Relaxed surfaces of Mg2Ti3O8 (R-3m)

Miller indices refer to the conventional cell with roughly a = 5.9 Å, c = 14.8 Å. A slab's termination, or an adsorbate's site, needn't be the most stable one. Unless it was free, the lattice is the bulk crystal's, which may come from another functional.

A (01-12) slab (6 Mg, 24 O and 9 Ti atoms), relaxed in r2SCAN with the first 13 atoms held:
39
Lattice="5.9421 0 0 0 5.9939 0 0 0 25.547" pbc="T T F"
O 1.378 4.474 11.57
O 4.564 4.474 11.57
Mg 0 0.103 11.732
Ti 0 3.1 11.732
Mg 2.971 3.1 11.732
O 1.378 1.726 11.895
O 4.564 1.726 11.895
O 0 2.933 13.707
Ti 1.486 1.627 13.842
Ti 4.457 1.627 13.842
O 2.971 2.895 13.832
O 0 0.36 13.852
O 2.971 0.322 13.977
O 1.675 1.514 7.482
O 4.268 1.514 7.482
Mg 2.971 3.049 7.61
Ti 2.971 0.26 7.715
O 1.68 4.649 7.723
O 4.262 4.649 7.723
Mg 0 1.548 8.451
Ti 1.482 4.612 9.541
Ti 4.46 4.612 9.541
O 2.971 5.958 9.558
O 0 3.215 9.652
O 2.971 3.352 9.687
O 0 5.925 9.687
O 1.587 1.574 15.805
O 4.355 1.574 15.805
Mg 0 0.186 15.946
Mg 2.971 3.248 15.865
Ti 2.971 0.3 16.106
O 1.583 4.784 16.099
O 4.359 4.784 16.099
O 2.971 0.011 17.938
Ti 1.416 4.586 17.938
Ti 4.526 4.586 17.938
O 2.971 3.478 18.011
O 0 5.897 17.959
O 0 3.469 18.316

A (0001) slab (12 Mg, 48 O and 18 Ti atoms), relaxed in r2SCAN with the first 28 atoms held:
78
Lattice="5.9421 0 0 0 10.292 0 0 0 29.445" pbc="T T F"
Mg 0 3.431 12.265
Mg 2.971 8.577 12.265
O 2.971 1.715 13.73
O 0 1.84 13.689
O 1.378 4.226 13.689
O 4.564 4.226 13.689
O 0 6.861 13.73
O 2.971 6.986 13.689
O 1.593 9.372 13.689
O 4.349 9.372 13.689
Mg 0 0 14.723
Ti 2.971 0 14.723
Ti 1.486 2.573 14.723
Ti 4.457 2.573 14.723
Ti 0 5.146 14.723
Mg 2.971 5.146 14.723
Ti 1.486 7.719 14.723
Ti 4.457 7.719 14.723
O 0 3.431 15.715
O 2.971 8.577 15.715
O 1.593 0.92 15.756
O 4.349 0.92 15.756
O 2.971 3.306 15.756
O 1.378 6.066 15.756
O 4.564 6.066 15.756
O 0 8.452 15.756
Mg 2.971 1.715 17.18
Mg 0 6.861 17.18
Mg 0 0.019 7.677
O 0 8.671 8.738
O 1.398 0.748 8.757
O 4.544 0.748 8.757
O 0 3.345 8.752
O 2.971 3.404 8.819
O 2.971 8.568 8.79
O 1.488 5.969 8.851
O 4.454 5.969 8.851
Ti 1.483 4.252 9.634
Ti 4.459 4.252 9.634
Ti 2.971 6.711 9.705
Mg 2.971 1.66 9.84
Ti 1.513 9.341 9.841
Ti 4.429 9.341 9.841
Ti 0 1.668 9.987
Mg 0 6.778 10.095
O 2.971 5.107 10.712
O 1.368 2.573 10.847
O 4.574 2.573 10.847
O 0 4.891 10.827
O 2.971 10.138 10.844
O 0 10.226 10.813
O 1.608 7.775 10.873
O 4.335 7.775 10.873
O 0 0.066 18.632
O 2.971 0.154 18.601
O 1.608 2.517 18.572
O 4.335 2.517 18.572
O 0 5.401 18.618
O 1.368 7.719 18.598
O 4.574 7.719 18.598
O 2.971 5.185 18.733
Mg 0 3.514 19.35
Ti 0 8.624 19.458
Ti 1.513 0.951 19.604
Ti 4.429 0.951 19.604
Mg 2.971 8.631 19.605
Ti 2.971 3.581 19.74
Ti 1.483 6.04 19.811
Ti 4.459 6.04 19.811
O 1.488 4.323 20.594
O 4.454 4.323 20.594
O 2.971 6.888 20.626
O 0 1.621 20.707
O 2.971 1.724 20.655
O 0 6.947 20.693
O 1.398 9.544 20.688
O 4.544 9.544 20.688
Mg 0 10.273 21.768

A (11-20) slab (8 Mg, 32 O and 12 Ti atoms), relaxed in r2SCAN with the first 20 atoms held:
52
Lattice="5.9939 0 0 0.1032 8.4394 0 0 0 26.7994" pbc="T T F"
Mg 2.997 0 11.914
O 2.791 2.1 11.914
O 0.219 2.245 11.914
Ti 0.052 4.22 11.914
Mg 3.049 4.22 11.914
O 5.878 6.195 11.914
O 3.306 6.339 11.914
O 1.425 4.057 13.292
O 4.672 4.382 13.292
Ti 1.524 2.11 13.4
Ti 4.573 6.33 13.4
O 1.623 0.163 13.507
O 4.474 8.277 13.507
Mg 0 0 14.885
Ti 2.997 0 14.885
O 2.829 1.975 14.885
O 0.257 2.12 14.885
Mg 0.052 4.22 14.885
O 5.84 6.32 14.885
O 3.268 6.465 14.885
O 4.579 4.641 7.306
O 4.475 8.301 7.583
Ti 4.578 6.325 7.741
Mg 4.644 3.298 8.75
Ti 3.288 0.279 9.048
O 3.067 2.109 9.045
O 3.297 6.499 9.019
O 5.873 6.481 9.019
O 0.134 2.032 9.088
Mg 0.041 0.048 9.218
O 1.749 0.192 10.14
Ti 1.489 2.289 10.28
O 4.538 8.35 10.421
O 4.595 4.368 10.519
Ti 4.6 6.269 10.491
O 1.472 4.109 10.606
O 4.52 8.329 16.193
O 1.547 0.148 16.28
Ti 1.551 2.049 16.309
O 1.489 4.13 16.378
Ti 4.537 6.509 16.519
O 4.797 4.412 16.66
Mg 3.09 4.268 17.582
O 3.183 6.252 17.712
O 0.249 2.279 17.781
O 2.824 2.261 17.781
Ti 0.342 4.499 17.752
O 0.122 6.329 17.754
Mg 1.698 7.517 18.05
Ti 1.53 2.106 19.059
O 1.426 4.081 19.216
O 1.531 0.421 19.494
